Relaxed surfaces of Lu2Sn2O7 (Fd-3m)

Miller indices refer to the conventional cell with roughly a = 10.3 Å. A slab's termination, or an adsorbate's site, needn't be the most stable one. Unless it was free, the lattice is the bulk crystal's, which may come from another functional.

A (100) slab (8 Lu, 28 O and 8 Sn atoms), relaxed in r2SCAN+rVV10:
44
Lattice="7.2722 0 0 0 7.2722 0 0 0 25.5244" pbc="T T F"
Sn 3.191 3.636 7.903
Lu 7.109 0 8.126
O 6.699 2.032 8.477
O 6.699 5.24 8.477
O 3.827 2.096 8.951
O 3.827 5.176 8.951
O 1.586 3.636 9.071
O 1.564 0 9.169
O 5.618 0 9.616
Sn 5.533 1.908 10.123
Sn 5.533 5.364 10.123
Lu 2.005 1.773 10.334
Lu 2.005 5.499 10.334
O 5.535 3.636 11.132
O 7.187 1.627 11.394
O 7.187 5.645 11.394
O 3.999 1.572 11.506
O 3.999 5.7 11.506
O 1.994 3.636 11.598
O 1.96 0 11.941
Sn 0.113 0 12.689
Lu 0.131 3.636 12.703
Sn 3.749 0 12.836
Lu 3.767 3.636 12.821
O 5.596 0 13.583
O 5.631 3.636 13.926
O 0.363 1.572 14.018
O 0.363 5.7 14.018
O 3.55 1.627 14.13
O 3.55 5.645 14.13
O 1.899 3.636 14.392
Lu 5.641 1.773 15.19
Lu 5.641 5.499 15.19
Sn 1.897 1.908 15.401
Sn 1.897 5.364 15.401
O 1.982 0 15.908
O 5.2 0 16.356
O 5.222 3.636 16.454
O 0.191 2.096 16.574
O 0.191 5.176 16.574
O 3.063 2.032 17.048
O 3.063 5.24 17.048
Lu 3.473 0 17.398
Sn 6.827 3.636 17.621

A (100) slab (12 Lu, 42 O and 12 Sn atoms), relaxed in r2SCAN+rVV10 with the first 28 atoms held:
66
Lattice="7.2722 0 0 0 7.2722 0 0 0 30.6666" pbc="T T F"
O 1.818 0 11.834
Sn 0 0 12.762
Sn 3.636 0 12.762
Lu 0 3.636 12.762
Lu 3.636 3.636 12.762
O 5.454 0 13.691
O 0.252 1.566 14.048
O 3.384 1.566 14.048
O 5.454 3.636 14.048
O 0.252 5.707 14.048
O 3.384 5.707 14.048
O 1.818 3.636 14.405
Sn 1.818 1.818 15.333
Lu 5.454 1.818 15.333
Sn 1.818 5.454 15.333
Lu 5.454 5.454 15.333
O 1.818 0 16.262
O 5.454 0 16.619
O 0.252 2.071 16.619
O 3.384 2.071 16.619
O 0.252 5.202 16.619
O 3.384 5.202 16.619
O 5.454 3.636 16.976
Lu 0 0 17.904
Lu 3.636 0 17.904
Sn 0 3.636 17.904
Sn 3.636 3.636 17.904
O 1.818 3.636 18.833
Sn 3.79 3.636 7.973
Lu 0.025 0 8.153
O 4.602 1.936 8.174
O 4.602 5.336 8.174
O 7.248 1.968 8.943
O 7.248 5.304 8.943
O 1.837 0 9.072
O 2.298 3.636 9.141
O 5.659 0 9.524
Sn 5.556 1.856 10.106
Sn 5.556 5.416 10.106
Lu 1.709 1.791 10.308
Lu 1.709 5.481 10.308
O 5.386 3.636 10.99
O 3.905 1.57 11.354
O 3.905 5.702 11.354
O 7.006 1.632 11.55
O 1.798 3.636 11.632
O 7.006 5.64 11.55
O 1.798 0 19.034
O 7.006 2.004 19.116
O 7.006 5.268 19.116
O 3.905 2.066 19.313
O 3.905 5.206 19.313
O 5.386 0 19.677
Lu 1.709 1.845 20.359
Lu 1.709 5.427 20.359
Sn 5.556 1.78 20.56
Sn 5.556 5.492 20.56
O 5.659 3.636 21.143
O 2.298 0 21.525
O 1.837 3.636 21.595
O 7.248 1.668 21.724
O 7.248 5.604 21.724
O 4.602 1.7 22.493
Lu 0.025 3.636 22.514
O 4.602 5.573 22.493
Sn 3.79 0 22.694
